Relaxed structures from a DFT study of these cases:
- solid Zn(C11H25NPSe)2 (C11H25NPSe has SMILES CC(C)N=P([Se-])(C(C)(C)C)C(C)(C)C); molecular crystal
- gaseous Zn(C11H25NPSe)2 (C11H25NPSe has SMILES CC(C)N=P([Se-])(C(C)(C)C)C(C)(C)C)

They can include metastable forms, forms that only their symmetry keeps from distorting, and reference structures, such as a clean host or a free molecule. Many lattices were held, and may come from another functional.

The crystal (Zn(C11H25NPSe)2), relaxed in rev-vdW-DF2 with the lattice free:
{"group": "P2_1", "cell": {"a": 15.604, "b": 11.837, "c": 15.907, "beta": 90.01}, "sites": [["C", "2a", 0.0006, 0.5222, 0.9146], ["C", "2a", 0.0079, 0.0672, 0.2382], ["C", "2a", 0.0297, 0.6073, 0.5312], ["C", "2a", 0.0584, 0.2702, 0.7065], ["C", "2a", 0.0603, 0.0582, 0.1564], ["C", "2a", 0.0791, 0.6201, 0.4482], ["C", "2a", 0.0825, 0.1555, 0.6675], ["C", "2a", 0.0834, 0.6375, 0.1315], ["C", "2a", 0.1081, 0.7431, 0.4354], ["C", "2a", 0.1192, 0.6353, 0.2212], ["C", "2a", 0.1308, 0.9687, 0.1679], ["C", "2a", 0.1362, 0.0889, 0.7319], ["C", "2a", 0.1366, 0.1754, 0.5882], ["C", "2a", 0.1439, 0.1703, 0.9678], ["C", "2a", 0.1591, 0.5446, 0.4537], ["C", "2a", 0.1841, 0.2148, 0.0492], ["C", "2a", 0.1991, 0.1813, 0.362], ["C", "2a", 0.2047, 0.3412, 0.0377], ["C", "2a", 0.2104, 0.6837, 0.7142], ["C", "2a", 0.2158, 0.6131, 0.219], ["C", "2a", 0.222, 0.219, 0.2726], ["C", "2a", 0.2324, 0.8641, 0.9399], ["C", "2a", 0.2686, 0.1524, 0.0677], ["C", "2a", 0.2766, 0.7782, 0.723], ["C", "2a", 0.2776, 0.6614, 0.9511], ["C", "2a", 0.2847, 0.3865, 0.787], ["C", "2a", 0.2895, 0.3126, 0.2766], ["C", "2a", 0.3055, 0.817, 0.6356], ["C", "2a", 0.3094, 0.7846, 0.951], ["C", "2a", 0.3384, 0.4466, 0.5511], ["C", "2a", 0.3529, 0.8079, 0.0358], ["C", "2a", 0.3566, 0.0247, 0.8089], ["C", "2a", 0.363, 0.8268, 0.408], ["C", "2a", 0.3638, 0.916, 0.2653], ["C", "2a", 0.3814, 0.3647, 0.7836], ["C", "2a", 0.395, 0.2506, 0.5694], ["C", "2a", 0.4169, 0.8469, 0.3287], ["C", "2a", 0.4184, 0.3628, 0.8729], ["C", "2a", 0.4204, 0.375, 0.5562], ["C", "2a", 0.4274, 0.9456, 0.842], ["C", "2a", 0.4396, 0.7326, 0.2884], ["C", "2a", 0.4677, 0.9967, 0.9213], ["C", "2a", 0.4684, 0.3892, 0.4724], ["C", "2a", 0.4971, 0.935, 0.7739], ["H", "2a", 0.0039, 0.5209, 0.5379], ["H", "2a", 0.0137, 0.6512, 0.1318], ["H", "2a", 0.0173, 0.3215, 0.6655], ["H", "2a", 0.023, 0.168, 0.4621], ["H", "2a", 0.0269, 0.2605, 0.7679], ["H", "2a", 0.0273, 0.4874, 0.7527], ["H", "2a", 0.0313, 0.4416, 0.8964], ["H", "2a", 0.032, 0.0071, 0.0253], ["H", "2a", 0.0391, 0.6362, 0.7655], ["H", "2a", 0.0487, 0.0818, 0.2933], ["H", "2a", 0.0514, 0.5854, 0.9246], ["H", "2a", 0.0547, 0.8033, 0.4397], ["H", "2a", 0.0745, 0.6221, 0.5837], ["H", "2a", 0.0817, 0.2113, 0.9555], ["H", "2a", 0.0951, 0.5557, 0.1003], ["H", "2a", 0.0983, 0.0651, 0.7876], ["H", "2a", 0.1002, 0.889, 0.1878], ["H", "2a", 0.1067, 0.2368, 0.5454], ["H", "2a", 0.1092, 0.7195, 0.2496], ["H", "2a", 0.1132, 0.705, 0.0936], ["H", "2a", 0.118, 0.3184, 0.7171], ["H", "2a", 0.1344, 0.0782, 0.9684], ["H", "2a", 0.1415, 0.7552, 0.3751], ["H", "2a", 0.1417, 0.4557, 0.4652], ["H", "2a", 0.148, 0.389, 0.0172], ["H", "2a", 0.1488, 0.0963, 0.5536], ["H", "2a", 0.1535, 0.7656, 0.486], ["H", "2a", 0.1555, 0.7133, 0.6766], ["H", "2a", 0.1564, 0.1072, 0.3623], ["H", "2a", 0.1624, 0.0112, 0.704], ["H", "2a", 0.1652, 0.9511, 0.109], ["H", "2a", 0.1661, 0.2506, 0.3954], ["H", "2a", 0.1777, 0.9921, 0.2166], ["H", "2a", 0.1835, 0.8427, 0.9876], ["H", "2a", 0.186, 0.6564, 0.7758], ["H", "2a", 0.1871, 0.1901, 0.9148], ["H", "2a", 0.1899, 0.143, 0.7525], ["H", "2a", 0.1981, 0.5747, 0.507], ["H", "2a", 0.1984, 0.5484, 0.3964], ["H", "2a", 0.1992, 0.2105, 0.6074], ["H", "2a", 0.2011, 0.8552, 0.8782], ["H", "2a", 0.2287, 0.529, 0.1921], ["H", "2a", 0.229, 0.3792, 0.0962], ["H", "2a", 0.2337, 0.6498, 0.0048], ["H", "2a", 0.2395, 0.6099, 0.6826], ["H", "2a", 0.2426, 0.6405, 0.8932], ["H", "2a", 0.2438, 0.6155, 0.2825], ["H", "2a", 0.2444, 0.8502, 0.7543], ["H", "2a", 0.2489, 0.6765, 0.1799], ["H", "2a", 0.2499, 0.8447, 0.5979], ["H", "2a", 0.2504, 0.953, 0.9492], ["H", "2a", 0.251, 0.146, 0.2398], ["H", "2a", 0.2524, 0.3231, 0.8268], ["H", "2a", 0.2551, 0.3495, 0.9893], ["H", "2a", 0.2559, 0.3835, 0.7239], ["H", "2a", 0.2577, 0.159, 0.3972], ["H", "2a", 0.26, 0.0618, 0.0804], ["H", "2a", 0.2642, 0.3855, 0.3123], ["H", "2a", 0.272, 0.4707, 0.8138], ["H", "2a", 0.2994, 0.4405, 0.6084], ["H", "2a", 0.2999, 0.7933, 0.3889], ["H", "2a", 0.3001, 0.4152, 0.4977], ["H", "2a", 0.3036, 0.0363, 0.8536], ["H", "2a", 0.304, 0.1904, 0.1203], ["H", "2a", 0.3057, 0.7928, 0.0864], ["H", "2a", 0.3069, 0.3423, 0.2132], ["H", "2a", 0.3094, 0.8635, 0.2441], ["H", "2a", 0.3103, 0.1603, 0.0118], ["H", "2a", 0.33, 0.996, 0.7486], ["H", "2a", 0.3314, 0.6019, 0.9582], ["H", "2a", 0.3372, 0.7463, 0.6027], ["H", "2a", 0.3387, 0.9936, 0.2942], ["H", "2a", 0.3482, 0.2818, 0.3076], ["H", "2a", 0.3495, 0.2261, 0.5195], ["H", "2a", 0.3516, 0.8873, 0.6389], ["H", "2a", 0.352, 0.9055, 0.4435], ["H", "2a", 0.3535, 0.5363, 0.54], ["H", "2a", 0.3628, 0.2368, 0.6303], ["H", "2a", 0.3754, 0.8954, 0.0422], ["H", "2a", 0.3796, 0.6857, 0.2771], ["H", "2a", 0.3857, 0.1086, 0.7982], ["H", "2a", 0.3888, 0.2955, 0.9111], ["H", "2a", 0.3913, 0.2805, 0.7552], ["H", "2a", 0.3924, 0.7639, 0.4501], ["H", "2a", 0.4017, 0.9402, 0.2096], ["H", "2a", 0.4069, 0.4446, 0.904], ["H", "2a", 0.4076, 0.7507, 0.0458], ["H", "2a", 0.4195, 0.0217, 0.9683], ["H", "2a", 0.4237, 0.3691, 0.4206], ["H", "2a", 0.4479, 0.3864, 0.2028], ["H", "2a", 0.45, 0.193, 0.5643], ["H", "2a", 0.4715, 0.7427, 0.2273], ["H", "2a", 0.4729, 0.8933, 0.7167], ["H", "2a", 0.4763, 0.8326, 0.5338], ["H", "2a", 0.4801, 0.6797, 0.329], ["H", "2a", 0.4809, 0.5205, 0.243], ["H", "2a", 0.4863, 0.4385, 0.049], ["H", "2a", 0.4881, 0.3489, 0.8723], ["H", "2a", 0.4902, 0.4771, 0.464], ["H", "2a", 0.4972, 0.5743, 0.0962], ["N", "2a", 0.0753, 0.5488, 0.2719], ["N", "2a", 0.1456, 0.2581, 0.2261], ["N", "2a", 0.3501, 0.7402, 0.774], ["N", "2a", 0.4244, 0.4511, 0.7319], ["P", "2a", 0.0157, 0.5663, 0.355], ["P", "2a", 0.1056, 0.2055, 0.1398], ["P", "2a", 0.3876, 0.7963, 0.8601], ["P", "2a", 0.4835, 0.4331, 0.6484], ["Se", "2a", 0.0042, 0.8167, 0.8866], ["Se", "2a", 0.0252, 0.8928, 0.6159], ["Se", "2a", 0.4784, 0.107, 0.3831], ["Se", "2a", 0.4988, 0.6889, 0.8896], ["Zn", "2a", 0.066, 0.3841, 0.2506], ["Zn", "2a", 0.4325, 0.6162, 0.7521]]}

A free molecule (22 C, 50 H, 2 N, 2 P, 2 Se and 1 Zn atoms), relaxed in rev-vdW-DF2:
79
pbc="F F F"
H -1.025 -0.971 4.175
H 0.647 -1.194 3.589
H -0.714 -1.526 2.501
H -2.452 0.878 3.336
H -2.168 0.432 1.63
H -1.829 2.09 2.185
H -3.014 2.276 -1.901
H -1.874 1.914 -0.575
H -3.306 0.884 -0.825
H -1.212 2.246 -3.609
H -0.094 0.861 -3.754
H 0.011 1.929 -2.341
H 2.558 -1.105 2.317
H 4.183 -0.951 3.04
H 3.932 -0.615 1.3
H 2.593 2.044 4.485
H 3.609 0.618 4.765
H 1.905 0.406 4.327
H 4.498 2.746 2.928
H 4.849 1.813 1.439
H 5.358 1.197 3.033
H -0.485 3.235 1.036
H 0.612 3.422 -0.357
H 0.236 4.829 0.678
H 0.496 3.342 3.47
H 0.996 4.973 2.977
H 2.194 3.866 3.67
H 3.1 3.907 0.021
H 3.721 4.166 1.674
H 2.554 5.309 0.981
H -1.429 -4.517 -3.725
H 0.057 -4.631 -2.732
H 0.165 -4.385 -4.494
H -1.151 -0.851 -4.532
H -2.258 -2.248 -4.57
H -0.761 -2.269 -5.52
H 1.135 -1.022 -3.308
H 1.428 -2.288 -4.533
H 1.706 -2.627 -2.797
H -3.597 -3.093 -3.284
H -3.83 -1.455 -2.607
H -4.762 -2.827 -1.974
H -4.103 -2.596 0.353
H -3.263 -1.078 -0.072
H -2.398 -2.35 0.829
H -1.868 -4.588 -0.298
H -2.414 -4.907 -1.966
H -3.611 -4.692 -0.673
H 0.014 1.239 3.625
H -2.378 0.114 -3.005
Se 2.534 1.114 -0.584
Se 0.41 -2.787 -0.192
N 0.516 0.737 1.624
N -0.988 -0.461 -1.506
C -0.36 -0.857 3.303
C -1.784 1.029 2.472
C -2.526 1.463 -1.341
C -0.691 1.454 -3.046
C 3.489 -0.518 2.3
C 2.794 1.022 4.139
C 4.556 1.735 2.498
C 0.421 3.742 0.679
C 1.315 3.917 3.012
C 2.833 4.243 1.034
C -0.411 -4.124 -3.589
C -1.203 -1.947 -4.561
C 1.057 -2.1 -3.51
C -3.773 -2.526 -2.359
C -3.139 -2.163 0.037
C -2.633 -4.344 -1.05
C -0.354 0.593 2.806
C -1.69 0.582 -2.276
C 3.244 0.958 2.669
C 1.634 3.453 1.581
C -0.398 -2.599 -3.422
C -2.716 -2.828 -1.285
P 1.906 1.574 1.471
P -1.018 -2.079 -1.705
Zn 0.416 -0.233 -0.112

A free molecule (22 C, 50 H, 2 N, 2 P, 2 Se and 1 Zn atoms), relaxed in rev-vdW-DF2:
79
pbc="F F F"
H -1.067 -0.931 4.178
H 0.647 -1.124 3.734
H -0.618 -1.531 2.552
H -2.43 0.956 3.332
H -2.155 0.388 1.661
H -1.788 2.076 2.095
H -3.15 2.202 -1.863
H -2.014 1.867 -0.527
H -3.4 0.784 -0.811
H -1.326 2.269 -3.546
H -0.152 0.931 -3.695
H -0.107 1.982 -2.267
H 2.395 -1.044 2.605
H 4.136 -0.986 2.997
H 3.585 -0.809 1.306
H 3.132 2.329 4.283
H 3.799 0.73 4.66
H 2.054 0.907 4.383
H 4.787 2.596 2.402
H 4.866 1.388 1.089
H 5.461 0.986 2.721
H -0.293 3.213 0.532
H 1.083 3.719 -0.482
H 0.32 4.887 0.64
H -0.075 3.33 3.069
H 0.764 4.891 3.016
H 1.517 3.519 3.852
H 3.451 3.961 0.593
H 3.525 4.198 2.366
H 2.61 5.334 1.357
H 0.209 -4.325 -4.519
H -1.383 -4.498 -3.755
H 0.104 -4.596 -2.76
H -1.169 -0.818 -4.52
H -2.262 -2.227 -4.56
H -0.77 -2.226 -5.52
H 1.11 -0.956 -3.297
H 1.424 -2.201 -4.539
H 1.717 -2.556 -2.809
H -3.585 -3.104 -3.278
H -3.849 -1.489 -2.557
H -4.745 -2.898 -1.953
H -3.254 -1.154 -0.022
H -2.367 -2.435 0.844
H -4.072 -2.692 0.373
H -1.798 -4.633 -0.343
H -2.367 -4.928 -2.008
H -3.544 -4.761 -0.69
H 0.032 1.27 3.622
H -2.415 0.087 -2.989
Se 2.492 1.165 -0.624
Se 0.437 -2.77 -0.203
N 0.533 0.733 1.63
N -1.021 -0.462 -1.484
C -0.341 -0.827 3.354
C -1.761 1.038 2.46
C -2.636 1.401 -1.308
C -0.781 1.49 -2.987
C 3.348 -0.563 2.351
C 3.043 1.258 4.053
C 4.679 1.53 2.164
C 0.616 3.833 0.506
C 0.914 3.798 2.978
C 2.878 4.27 1.48
C -0.373 -4.086 -3.612
C -1.21 -1.915 -4.556
C 1.054 -2.034 -3.513
C -3.766 -2.564 -2.337
C -3.115 -2.24 0.06
C -2.58 -4.388 -1.077
C -0.334 0.608 2.816
C -1.754 0.568 -2.244
C 3.31 0.962 2.569
C 1.589 3.453 1.638
C -0.39 -2.563 -3.426
C -2.693 -2.869 -1.28
P 1.907 1.591 1.45
P -1.015 -2.078 -1.7
Zn 0.401 -0.219 -0.111
